Relaxed structures from a DFT study of Bi on Si's site next to N on Si's site in Si (Fd-3m)

They can include metastable forms, forms that only their symmetry keeps from distorting, and reference structures, such as a clean host or a free molecule. Many lattices were held, and may come from another functional. Learned potentials proposed many of the starting structures, and made any amorphous part.

A supercell with the defect (1 Bi, 1 N and 62 Si atoms), relaxed in r2SCAN:
64
Lattice="10.8884 0 0 0 0 10.8885 0 -10.8885 0" pbc="T T T"
Si 3.514 -1.93 0.32
Bi 5.984 -10.352 0.598
Si 0.678 -10.208 0.671
Si 3.401 -7.493 0.691
Si 8.9 -7.433 0.709
Si 0.693 -4.752 0.674
Si 6.125 -4.766 0.671
Si 8.84 -2.044 0.691
Si 4.78 -3.294 1.9
Si 2.15 -0.665 1.901
Si 2.045 -6.115 2.021
Si 10.218 -3.401 2.021
Si 10.242 -8.832 2.05
Si 7.501 -6.091 2.05
Si 4.724 -8.702 2.194
Si 7.633 -0.721 2.196
Si 3.421 -4.717 3.331
Si 0.726 -2.024 3.331
Si 3.397 -10.207 3.397
Si 0.706 -7.476 3.415
Si 8.856 -4.738 3.416
Si 6.125 -2.047 3.398
Si 8.916 -10.165 3.473
Si 6.167 -7.418 3.471
Si 2.029 -3.415 4.709
Si 2.04 -8.869 4.774
Si 7.503 -8.83 4.803
Si 4.759 -6.09 4.786
Si 10.206 -6.127 4.762
Si 7.463 -3.404 4.775
Si 4.76 -0.684 4.753
Si 10.244 -0.686 4.787
Si 0.692 -10.212 6.149
Si 6.121 -10.212 6.125
Si 0.675 -4.77 6.113
Si 6.12 -4.753 6.149
Si 3.372 -2.071 6.079
Si 3.414 -7.549 6.162
Si 8.861 -7.472 6.162
Si 8.784 -2.031 6.162
Si 10.215 -8.866 7.498
Si 2.025 -6.17 7.467
Si 7.467 -6.117 7.498
Si 4.702 -3.423 7.468
Si 10.162 -3.42 7.467
Si 2.02 -0.742 7.469
Si 4.756 -8.97 7.577
Si 7.363 -0.688 7.578
Si 8.831 -10.211 8.847
Si 6.121 -7.501 8.847
Si 3.369 -4.811 8.824
Si 0.632 -2.074 8.825
Si 3.494 -10.576 8.933
Si 0.726 -7.551 8.864
Si 8.782 -4.718 8.864
Si 5.755 -1.949 8.934
N 4.313 -1.129 9.724
Si 2.15 -8.975 10.21
Si 7.605 -8.727 10.171
Si 4.759 -6.135 10.202
Si 10.233 -6.099 10.198
Si 2.024 -3.419 10.163
Si 7.358 -3.293 10.21
Si 10.196 -0.685 10.203

A supercell with the defect (1 Bi, 1 N and 62 Si atoms), relaxed in HSE06:
64
Lattice="10.8884 0 0 0 0 10.8885 0 -10.8885 0" pbc="T T T"
Si 3.518 -1.925 0.314
Bi 5.986 -10.35 0.604
Si 0.677 -10.209 0.672
Si 3.402 -7.495 0.69
Si 8.9 -7.432 0.709
Si 0.694 -4.75 0.674
Si 6.123 -4.767 0.671
Si 8.838 -2.043 0.691
Si 4.78 -3.292 1.898
Si 2.152 -0.664 1.898
Si 2.045 -6.116 2.021
Si 10.217 -3.4 2.02
Si 10.242 -8.832 2.05
Si 7.501 -6.09 2.05
Si 4.726 -8.703 2.193
Si 7.632 -0.719 2.195
Si 3.422 -4.717 3.33
Si 0.727 -2.023 3.329
Si 3.397 -10.208 3.397
Si 0.706 -7.476 3.415
Si 8.856 -4.738 3.416
Si 6.124 -2.046 3.397
Si 8.917 -10.165 3.474
Si 6.167 -7.417 3.473
Si 2.028 -3.416 4.707
Si 2.04 -8.869 4.774
Si 7.503 -8.829 4.803
Si 4.758 -6.088 4.787
Si 10.205 -6.127 4.761
Si 7.463 -3.403 4.774
Si 4.76 -0.684 4.753
Si 10.245 -0.686 4.787
Si 0.692 -10.213 6.15
Si 6.12 -10.212 6.125
Si 0.674 -4.771 6.113
Si 3.371 -2.072 6.078
Si 3.414 -7.55 6.162
Si 8.86 -7.472 6.162
Si 6.12 -4.752 6.15
Si 8.783 -2.03 6.162
Si 10.215 -8.866 7.498
Si 2.024 -6.171 7.466
Si 7.466 -6.118 7.499
Si 4.701 -3.423 7.468
Si 10.162 -3.42 7.466
Si 2.021 -0.743 7.468
Si 4.757 -8.971 7.577
Si 7.362 -0.687 7.578
Si 8.83 -10.212 8.848
Si 6.12 -7.503 8.849
Si 3.368 -4.811 8.824
Si 0.631 -2.076 8.824
Si 3.496 -10.58 8.935
Si 0.727 -7.552 8.865
Si 8.78 -4.717 8.865
Si 5.752 -1.947 8.935
N 4.317 -1.126 9.724
Si 2.151 -8.977 10.21
Si 7.603 -8.729 10.174
Si 4.759 -6.135 10.202
Si 10.234 -6.098 10.197
Si 2.026 -3.417 10.162
Si 7.355 -3.293 10.211
Si 10.196 -0.685 10.202

A supercell with the defect (1 Bi, 1 N and 62 Si atoms), relaxed in PBEsol:
64
Lattice="10.8884 0 0 0 0 10.8885 0 -10.8885 0" pbc="T T T"
Si 3.522 -1.921 0.319
Bi 5.953 -10.386 0.597
Si 0.679 -10.207 0.667
Si 3.404 -7.493 0.694
Si 8.896 -7.436 0.707
Si 0.691 -4.755 0.672
Si 6.127 -4.765 0.666
Si 8.841 -2.041 0.695
Si 4.783 -3.286 1.892
Si 2.158 -0.662 1.893
Si 10.245 -8.83 2.048
Si 2.047 -6.115 2.022
Si 7.503 -6.087 2.048
Si 10.22 -3.4 2.021
Si 4.726 -8.701 2.199
Si 7.635 -0.719 2.203
Si 3.426 -4.712 3.324
Si 0.732 -2.019 3.324
Si 3.395 -10.209 3.398
Si 0.708 -7.475 3.416
Si 8.858 -4.736 3.416
Si 6.123 -2.049 3.398
Si 8.92 -10.156 3.476
Si 6.176 -7.414 3.474
Si 2.03 -3.414 4.706
Si 2.038 -8.87 4.775
Si 7.506 -8.825 4.811
Si 4.756 -6.088 4.782
Si 10.206 -6.127 4.761
Si 7.461 -3.405 4.775
Si 4.759 -0.685 4.754
Si 10.246 -0.689 4.783
Si 6.121 -10.212 6.125
Si 0.677 -4.768 6.11
Si 3.372 -2.071 6.082
Si 0.689 -10.212 6.151
Si 3.416 -7.549 6.159
Si 8.865 -7.467 6.171
Si 6.121 -4.756 6.151
Si 8.783 -2.029 6.159
Si 10.214 -8.868 7.505
Si 2.023 -6.172 7.464
Si 7.465 -6.118 7.506
Si 4.701 -3.424 7.471
Si 10.161 -3.421 7.464
Si 2.019 -0.743 7.472
Si 4.75 -8.971 7.577
Si 7.362 -0.695 7.578
Si 8.825 -10.215 8.849
Si 6.116 -7.507 8.849
Si 3.366 -4.812 8.826
Si 0.629 -2.077 8.826
Si 3.494 -10.572 8.932
Si 0.731 -7.554 8.866
Si 8.779 -4.712 8.867
Si 5.759 -1.949 8.933
N 4.317 -1.125 9.717
Si 2.16 -8.974 10.207
Si 7.589 -8.742 10.179
Si 4.758 -6.136 10.202
Si 10.231 -6.101 10.189
Si 2.026 -3.416 10.167
Si 7.358 -3.283 10.208
Si 10.195 -0.685 10.202

A supercell with the defect (1 Bi, 1 N and 62 Si atoms), relaxed in RPBE:
64
Lattice="10.8884 0 0 0 0 10.8885 0 -10.8885 0" pbc="T T T"
Si 3.516 -1.928 0.33
Bi 5.954 -10.384 0.595
Si 0.679 -10.207 0.668
Si 3.402 -7.491 0.691
Si 8.896 -7.437 0.708
Si 0.691 -4.755 0.673
Si 6.126 -4.765 0.668
Si 8.842 -2.043 0.692
Si 4.782 -3.291 1.9
Si 2.154 -0.663 1.9
Si 10.244 -8.83 2.049
Si 2.046 -6.114 2.022
Si 7.502 -6.089 2.049
Si 10.22 -3.4 2.021
Si 4.723 -8.698 2.198
Si 7.638 -0.723 2.202
Si 3.425 -4.714 3.328
Si 0.73 -2.02 3.328
Si 3.396 -10.207 3.399
Si 0.708 -7.474 3.415
Si 8.858 -4.736 3.416
Si 6.125 -2.048 3.4
Si 8.919 -10.16 3.474
Si 6.173 -7.415 3.473
Si 2.03 -3.415 4.708
Si 2.039 -8.869 4.775
Si 7.505 -8.828 4.807
Si 4.756 -6.089 4.784
Si 10.206 -6.127 4.762
Si 7.463 -3.405 4.776
Si 4.759 -0.684 4.754
Si 10.244 -0.688 4.784
Si 0.689 -10.211 6.149
Si 6.121 -10.212 6.125
Si 0.676 -4.768 6.112
Si 6.121 -4.755 6.149
Si 3.373 -2.07 6.08
Si 3.415 -7.547 6.16
Si 8.863 -7.469 6.166
Si 8.785 -2.029 6.16
Si 10.214 -8.867 7.502
Si 2.024 -6.17 7.466
Si 7.465 -6.118 7.503
Si 4.703 -3.426 7.467
Si 10.162 -3.421 7.466
Si 2.017 -0.741 7.468
Si 4.752 -8.967 7.576
Si 7.366 -0.692 7.576
Si 8.828 -10.213 8.848
Si 6.117 -7.504 8.848
Si 3.368 -4.811 8.825
Si 0.631 -2.075 8.826
Si 3.49 -10.564 8.927
Si 0.728 -7.551 8.865
Si 8.781 -4.716 8.866
Si 5.767 -1.953 8.928
N 4.316 -1.126 9.719
Si 2.154 -8.971 10.207
Si 7.593 -8.739 10.176
Si 4.759 -6.135 10.202
Si 10.23 -6.102 10.192
Si 2.025 -3.418 10.166
Si 7.361 -3.289 10.207
Si 10.196 -0.684 10.203
